Relaxed structures: Ibam SiSe2(010) on F-43m LuNiSb(110)

3 cells of SiSe2(010) on 4 of LuNiSb(110), with [100] along [001]; the film is strained by +3.2% and −0.1% in the plane and −2.4% along its normal. The learned potential PET-MAD placed the film on the substrate, for up to three pairs of terminations. DFT then relaxed up to 6 Å on each side of the interface, with the rest of the substrate held and the rest of the film rigid, and the same atoms of each slab alone.

The interface (44 Lu, 44 Ni, 44 Sb, 48 Se and 24 Si atoms), relaxed in r2SCAN+rVV10:
204
Lattice="0 6.1986 0 -17.5323 0 0 0 0 56" pbc="T T F"
Sb -13.15 3.116 7.418
Sb -8.767 3.116 7.418
Sb -4.384 3.116 7.418
Sb -0.001 3.116 7.418
Lu -13.149 0.015 7.505
Lu -8.766 0.015 7.505
Lu -4.383 0.015 7.505
Lu 0 0.015 7.505
Ni -15.34 4.602 7.654
Ni -10.957 4.602 7.654
Ni -6.574 4.602 7.654
Ni -2.191 4.602 7.654
Sb -15.341 0.011 9.694
Sb -10.958 0.011 9.694
Sb -6.575 0.011 9.694
Sb -2.192 0.011 9.694
Ni -13.15 1.529 9.709
Ni -8.767 1.529 9.709
Ni -4.383 1.529 9.709
Ni 0 1.529 9.709
Lu -15.341 3.095 9.684
Lu -10.958 3.095 9.684
Lu -6.575 3.095 9.684
Lu -2.192 3.095 9.684
Sb -13.15 3.094 11.893
Sb -8.767 3.094 11.893
Sb -4.383 3.094 11.893
Sb 0 3.094 11.893
Ni -15.341 4.648 11.888
Ni -10.958 4.648 11.888
Ni -6.575 4.648 11.888
Ni -2.192 4.648 11.888
Lu -13.149 6.194 11.895
Lu -8.766 6.194 11.895
Lu -4.383 6.194 11.895
Lu 0 6.194 11.895
Sb -15.341 0 14.078
Sb -10.958 0 14.078
Sb -6.575 0 14.078
Sb -2.192 0 14.078
Ni -13.149 1.55 14.078
Ni -8.766 1.55 14.078
Ni -4.383 1.55 14.078
Ni 0 1.55 14.078
Lu -15.341 3.099 14.078
Lu -10.958 3.099 14.078
Lu -6.575 3.099 14.078
Lu -2.192 3.099 14.078
Lu -13.149 0 16.27
Lu -8.766 0 16.27
Lu -4.383 0 16.27
Lu 0 0 16.27
Sb -13.149 3.099 16.27
Sb -8.766 3.099 16.27
Sb -4.383 3.099 16.27
Sb 0 3.099 16.27
Ni -15.341 4.649 16.27
Ni -10.958 4.649 16.27
Ni -6.575 4.649 16.27
Ni -2.192 4.649 16.27
Sb -15.341 0 18.461
Sb -10.958 0 18.461
Sb -6.575 0 18.461
Sb -2.192 0 18.461
Ni -13.149 1.55 18.461
Ni -8.766 1.55 18.461
Ni -4.383 1.55 18.461
Ni 0 1.55 18.461
Lu -15.341 3.099 18.461
Lu -10.958 3.099 18.461
Lu -6.575 3.099 18.461
Lu -2.192 3.099 18.461
Lu -13.149 0 20.653
Lu -8.766 0 20.653
Lu -4.383 0 20.653
Lu 0 0 20.653
Sb -13.149 3.099 20.653
Sb -8.766 3.099 20.653
Sb -4.383 3.099 20.653
Sb 0 3.099 20.653
Ni -15.341 4.649 20.653
Ni -10.958 4.649 20.653
Ni -6.575 4.649 20.653
Ni -2.192 4.649 20.653
Sb -15.341 0 22.844
Sb -10.958 0 22.844
Sb -6.575 0 22.844
Sb -2.192 0 22.844
Ni -13.149 1.55 22.844
Ni -8.766 1.55 22.844
Ni -4.383 1.55 22.844
Ni 0 1.55 22.844
Lu -15.341 3.099 22.844
Lu -10.958 3.099 22.844
Lu -6.575 3.099 22.844
Lu -2.192 3.099 22.844
Lu -8.766 0.001 25.026
Sb -13.165 3.086 25.018
Sb -8.766 3.117 24.996
Sb -4.368 3.086 25.018
Sb 0 3.078 25.044
Ni -15.351 4.644 25.045
Ni -2.181 4.644 25.045
Ni -10.977 4.662 25
Ni -6.556 4.662 25
Lu -13.185 6.191 25.044
Lu -4.347 6.191 25.044
Lu 0 6.182 25.079
Ni -8.766 1.597 27.13
Lu -15.316 3.1 27.25
Lu -10.993 3.082 27.176
Lu -6.54 3.082 27.176
Sb -11.025 6.195 27.18
Sb -6.508 6.195 27.18
Sb -15.332 0.003 27.32
Sb -2.2 0.003 27.32
Ni -13.166 1.515 27.264
Ni -4.367 1.514 27.263
Ni 0 1.518 27.265
Lu -2.216 3.1 27.25
Lu -8.766 0.091 29.238
Sb -8.767 3.264 29.215
Sb 0 3.199 29.284
Ni -10.937 4.655 29.267
Ni -6.596 4.655 29.267
Sb -13.093 3.163 29.394
Sb -4.44 3.162 29.394
Ni -15.353 4.659 29.432
Ni -2.18 4.66 29.434
Lu 0 0.062 29.626
Lu -13.17 0.099 29.753
Lu -4.364 0.097 29.751
Se -10.692 0.157 31.049
Se -6.841 0.156 31.05
Se -15.168 4.663 31.8
Se -2.357 4.651 31.803
Se -0.005 1.365 32.209
Si -13.346 6.172 32.647
Si -4.185 6.15 32.642
Se -8.772 3.476 32.671
Si -10.182 5.229 33.01
Si -7.354 5.223 33.007
Si -16.14 6.082 33.325
Si -1.393 6.075 33.327
Se -12.121 4.637 33.96
Se -5.415 4.618 33.952
Se -8.764 0.39 34.197
Se -14.567 1.067 34.361
Se -2.973 1.053 34.359
Se -17.529 4.813 34.612
Se -11.69 1.492 36.72
Se -5.845 1.492 36.72
Se -0.001 1.492 36.72
Se -14.611 4.085 36.72
Se -8.767 4.085 36.72
Se -2.923 4.085 36.72
Si -16.072 2.787 37.901
Si -13.15 2.79 37.902
Si -10.228 2.787 37.901
Si -7.305 2.79 37.902
Si -4.384 2.787 37.901
Si -1.461 2.79 37.902
Se -14.61 1.492 39.083
Se -8.766 1.492 39.083
Se -2.922 1.492 39.083
Se -11.688 4.085 39.083
Se -5.843 4.085 39.083
Se 0.001 4.085 39.083
Se -11.689 0.986 41.424
Se -5.845 0.986 41.424
Se -0.001 0.986 41.424
Se -14.612 4.591 41.424
Se -8.768 4.591 41.424
Se -2.923 4.591 41.424
Si -16.072 5.89 42.606
Si -13.15 5.886 42.605
Si -10.227 5.89 42.606
Si -7.306 5.886 42.605
Si -4.383 5.89 42.606
Si -1.462 5.886 42.605
Se -14.61 0.986 43.787
Se -8.766 0.986 43.787
Se -2.921 0.986 43.787
Se -11.688 4.591 43.788
Se -5.844 4.591 43.788
Se 0 4.591 43.788
Se -11.687 1.51 46.15
Se -5.843 1.51 46.15
Se 0.001 1.51 46.15
Se -14.613 4.069 46.15
Se -8.768 4.069 46.15
Se -2.924 4.069 46.15
Si -16.073 2.791 47.349
Si -13.15 2.79 47.346
Si -10.229 2.791 47.349
Si -7.306 2.79 47.346
Si -4.385 2.791 47.349
Si -1.462 2.79 47.346
Se -14.611 1.531 48.559
Se -8.767 1.531 48.559
Se -2.923 1.531 48.559
Se -11.692 4.052 48.556
Se -5.848 4.052 48.556
Se -0.003 4.052 48.556

The strained slab of Ibam SiSe2(010) alone (48 Se and 24 Si atoms), relaxed in r2SCAN+rVV10:
72
Lattice="0 6.1986 0 -17.5323 0 0 0 0 30.24" pbc="T T F"
Se -11.688 0.871 6.817
Se -5.846 0.867 6.814
Se -0.002 0.874 6.82
Se -8.766 4.546 6.815
Se -2.92 4.548 6.814
Se -14.611 4.552 6.813
Si -16.072 5.81 8.026
Si -13.15 5.809 8.027
Si -10.228 5.806 8.025
Si -7.305 5.805 8.026
Si -4.384 5.806 8.024
Si -1.461 5.809 8.028
Se -14.611 0.889 9.224
Se -8.767 0.885 9.224
Se -2.925 0.886 9.223
Se -17.53 4.529 9.223
Se -11.689 4.527 9.223
Se -5.842 4.524 9.221
Se -11.688 1.41 11.588
Se -5.844 1.41 11.588
Se 0 1.41 11.588
Se -14.61 4.003 11.587
Se -8.766 4.003 11.587
Se -2.922 4.003 11.587
Si -16.071 2.705 12.769
Si -13.149 2.708 12.769
Si -10.227 2.705 12.769
Si -7.304 2.708 12.769
Si -4.383 2.705 12.769
Si -1.46 2.708 12.769
Se -14.609 1.41 13.951
Se -8.765 1.41 13.951
Se -2.921 1.41 13.951
Se -11.687 4.003 13.951
Se -5.843 4.003 13.951
Se 0.002 4.003 13.951
Se -11.688 0.904 16.292
Se -5.844 0.904 16.292
Se 0 0.904 16.292
Se -14.611 4.509 16.292
Se -8.767 4.509 16.292
Se -2.922 4.509 16.292
Si -16.07 5.808 17.474
Si -13.149 5.804 17.473
Si -10.226 5.808 17.474
Si -7.305 5.804 17.473
Si -4.382 5.808 17.474
Si -1.461 5.804 17.473
Se -14.609 0.904 18.655
Se -8.765 0.904 18.655
Se -2.921 0.904 18.655
Se -11.687 4.51 18.655
Se -5.843 4.51 18.655
Se 0.001 4.51 18.655
Se -17.53 1.428 21.018
Se -11.686 1.428 21.018
Se -5.842 1.428 21.018
Se -14.612 3.987 21.018
Se -8.768 3.987 21.018
Se -2.923 3.987 21.018
Si -16.072 2.709 22.217
Si -13.149 2.708 22.213
Si -10.228 2.709 22.217
Si -7.305 2.708 22.213
Si -4.384 2.709 22.217
Si -1.461 2.708 22.213
Se -14.61 1.449 23.427
Se -8.766 1.449 23.427
Se -2.921 1.449 23.427
Se -11.691 3.97 23.424
Se -5.847 3.97 23.424
Se -0.002 3.97 23.424
